Relaxed surfaces of AlMg2Ir2 (I4/mmm)

Miller indices refer to the conventional cell with roughly a = 3.0 Å, c = 16.1 Å. A slab's termination, or an adsorbate's site, needn't be the most stable one. Unless it was free, the lattice is the bulk crystal's, which may come from another functional.

A (001) slab (1 Al, 2 Ir and 2 Mg atoms), relaxed in RPBE:
5
Lattice="3.0843 0 0 0 3.0843 0 0 0 20.4663" pbc="T T F"
Mg 0 0 7.195
Ir 1.542 1.542 8.75
Al 0 0 10.233
Ir 1.542 1.542 11.716
Mg 0 0 13.272

A (001) slab with H added as an adsorbate (4 Al, 1 H, 8 Ir and 8 Mg atoms), relaxed in RPBE with the first 12 atoms held:
21
Lattice="6.1686 0 0 0 6.1686 0 0 0 20.4663" pbc="T T F"
Mg 0 0 5.945
Mg 3.084 0 5.945
Mg 0 3.084 5.945
Mg 3.084 3.084 5.945
Ir 1.542 1.542 7.5
Ir 4.626 1.542 7.5
Ir 1.542 4.626 7.5
Ir 4.626 4.626 7.5
Al 0 0 8.983
Al 3.084 0 8.983
Al 0 3.084 8.983
Al 3.084 3.084 8.983
Ir 4.626 4.626 10.439
Ir 1.542 1.542 10.513
Ir 4.626 1.542 10.466
Ir 1.542 4.626 10.466
Mg 3.129 3.129 12.019
Mg 6.124 3.129 12.019
Mg 3.129 6.124 12.019
Mg 6.124 6.124 12.019
H 1.542 1.542 12.211

A (001) slab with H added as an adsorbate (4 Al, 1 H, 8 Ir and 8 Mg atoms), relaxed in RPBE with the first 12 atoms held:
21
Lattice="6.1686 0 0 0 6.1686 0 0 0 20.4663" pbc="T T F"
Mg 0 0 5.945
Mg 3.084 0 5.945
Mg 0 3.084 5.945
Mg 3.084 3.084 5.945
Ir 1.542 1.542 7.5
Ir 4.626 1.542 7.5
Ir 1.542 4.626 7.5
Ir 4.626 4.626 7.5
Al 0 0 8.983
Al 3.084 0 8.983
Al 0 3.084 8.983
Al 3.084 3.084 8.983
Ir 4.626 1.55 10.424
Ir 4.626 4.618 10.424
Ir 1.542 1.496 10.506
Ir 1.542 4.673 10.506
Mg 0.003 3.084 11.994
Mg 3.081 3.084 11.994
Mg 3.195 0 12.188
Mg 6.058 0 12.188
H 4.626 0 13.589

A (001) slab with CH3 added as an adsorbate (4 Al, 1 C, 3 H, 8 Ir and 8 Mg atoms), relaxed in RPBE with the first 12 atoms held:
24
Lattice="6.1686 0 0 0 6.1686 0 0 0 20.4663" pbc="T T F"
Mg 0 0 5.945
Mg 3.084 0 5.945
Mg 0 3.084 5.945
Mg 3.084 3.084 5.945
Ir 1.542 1.542 7.5
Ir 4.626 1.542 7.5
Ir 1.542 4.626 7.5
Ir 4.626 4.626 7.5
Al 0 0 8.983
Al 3.084 0 8.983
Al 0 3.084 8.983
Al 3.084 3.084 8.983
Ir 1.547 4.626 10.427
Ir 4.622 4.626 10.427
Ir 1.491 1.54 10.503
Ir 4.677 1.54 10.503
Mg 3.084 0.005 11.98
Mg 3.084 3.074 11.981
Mg 0 3.217 12.171
Mg 0 6.048 12.216
C 0 4.735 14.155
H 0 3.665 14.468
H 0.886 5.139 14.679
H 5.282 5.139 14.679

A (001) slab with CH3 added as an adsorbate (4 Al, 1 C, 3 H, 8 Ir and 8 Mg atoms), relaxed in RPBE with the first 12 atoms held:
24
Lattice="6.1686 0 0 0 6.1686 0 0 0 20.4663" pbc="T T F"
Mg 0 0 5.945
Mg 3.084 0 5.945
Mg 0 3.084 5.945
Mg 3.084 3.084 5.945
Ir 1.542 1.542 7.5
Ir 4.626 1.542 7.5
Ir 1.542 4.626 7.5
Ir 4.626 4.626 7.5
Al 0 0 8.983
Al 3.084 0 8.983
Al 0 3.084 8.983
Al 3.084 3.084 8.983
Ir 1.521 1.531 10.476
Ir 4.648 1.531 10.475
Ir 1.537 4.636 10.453
Ir 4.632 4.635 10.452
Mg 0 3.116 12.047
Mg 3.085 3.081 11.994
Mg 3.085 6.166 12.024
Mg 6.167 6.14 12.278
C 6.155 5.664 14.435
H 0.033 4.588 14.693
H 5.247 6.05 14.934
H 0.845 6.13 14.954
